Relaxed surfaces of V2O5 (P4/nmm)

Miller indices refer to the conventional cell with roughly a = 6.4 Å, c = 4.9 Å. A slab's termination, or an adsorbate's site, needn't be the most stable one. Unless it was free, the lattice is the bulk crystal's, which may come from another functional.

A (001) slab (30 O and 12 V atoms), relaxed in r2SCAN:
42
Lattice="6.4054 0 0 0 6.4054 0 0 0 29.3805" pbc="T T F"
O 4.804 4.804 7.288
V 4.804 4.804 8.843
O 4.804 0.23 9.262
O 4.804 2.973 9.262
O 0.23 4.804 9.262
O 2.973 4.804 9.262
V 4.804 1.601 10.257
V 1.601 4.804 10.257
O 3.402 1.601 11.235
O 6.206 1.601 11.235
O 1.601 3.402 11.235
O 1.601 6.206 11.235
V 1.601 1.601 11.705
O 4.804 4.804 11.706
O 1.601 1.601 13.288
V 4.804 4.804 13.287
O 4.804 0.218 13.698
O 4.804 2.984 13.698
O 0.218 4.804 13.698
O 2.984 4.804 13.698
V 4.804 1.601 14.69
V 1.601 4.804 14.69
O 3.421 1.601 15.683
O 6.187 1.601 15.683
O 1.601 3.421 15.683
O 1.601 6.187 15.683
V 1.601 1.601 16.094
O 4.804 4.804 16.092
O 1.601 1.601 17.675
V 4.804 4.804 17.675
O 4.804 0.199 18.145
O 4.804 3.003 18.145
O 0.199 4.804 18.145
O 3.003 4.804 18.145
V 4.804 1.601 19.123
V 1.601 4.804 19.123
O 3.432 1.601 20.118
O 6.176 1.601 20.118
O 1.601 3.432 20.118
O 1.601 6.176 20.118
V 1.601 1.601 20.537
O 1.601 1.601 22.092

A (102) slab (50 O and 20 V atoms), relaxed in r2SCAN:
70
Lattice="6.4054 0 0 0 13.5531 0 0 0 27.5233" pbc="T T F"
O 4.804 9.89 7.396
O 4.804 0.703 7.565
V 4.804 10.216 8.916
O 4.804 12.055 9.047
V 4.804 0.227 9.054
O 4.804 3.412 9.346
O 0.248 10.251 9.264
O 2.955 10.251 9.264
O 0.048 0.691 9.728
O 3.154 0.691 9.728
O 4.804 8.503 9.763
V 1.601 10.508 10.224
V 1.601 0.35 10.499
O 4.804 5.851 10.541
V 4.804 3.994 10.794
O 1.601 12.161 10.788
V 4.804 7.464 11.099
O 0.224 4.113 11.179
O 2.978 4.113 11.179
O 1.601 9.457 11.548
O 4.804 10.84 11.574
O 4.804 2.408 11.834
O 1.601 1.032 11.948
O 3.397 7.732 12.04
O 6.211 7.732 12.04
V 1.601 4.393 12.131
V 1.601 7.854 12.532
O 4.804 13.305 12.613
O 1.601 6.026 12.661
V 4.804 11.466 13.025
V 4.804 1.37 13.167
O 0.213 11.629 13.401
O 2.99 11.629 13.401
O 1.601 3.397 13.496
O 4.804 4.928 13.488
O 1.601 8.347 14.035
O 4.804 9.878 14.028
O 3.415 1.647 14.122
O 6.193 1.647 14.122
V 1.601 11.905 14.356
V 1.601 1.809 14.498
O 4.804 7.25 14.862
O 1.601 13.523 14.91
V 4.804 5.421 14.991
V 4.804 8.882 15.392
O 0.194 5.544 15.483
O 3.008 5.544 15.483
O 4.804 12.243 15.575
O 1.601 10.867 15.69
O 1.601 2.435 15.949
O 4.804 3.818 15.975
O 3.427 9.162 16.344
O 6.181 9.162 16.344
V 1.601 5.811 16.424
O 4.804 1.114 16.736
V 1.601 9.282 16.729
O 1.601 7.424 16.982
V 4.804 12.926 17.024
V 4.804 2.767 17.299
O 1.601 4.773 17.76
O 3.251 12.584 17.795
O 6.357 12.584 17.795
O 1.601 9.863 18.178
O 3.451 3.024 18.259
O 6.157 3.024 18.259
O 1.601 1.22 18.476
V 1.601 13.049 18.469
V 1.601 3.059 18.607
O 1.601 12.572 19.958
O 1.601 3.385 20.128
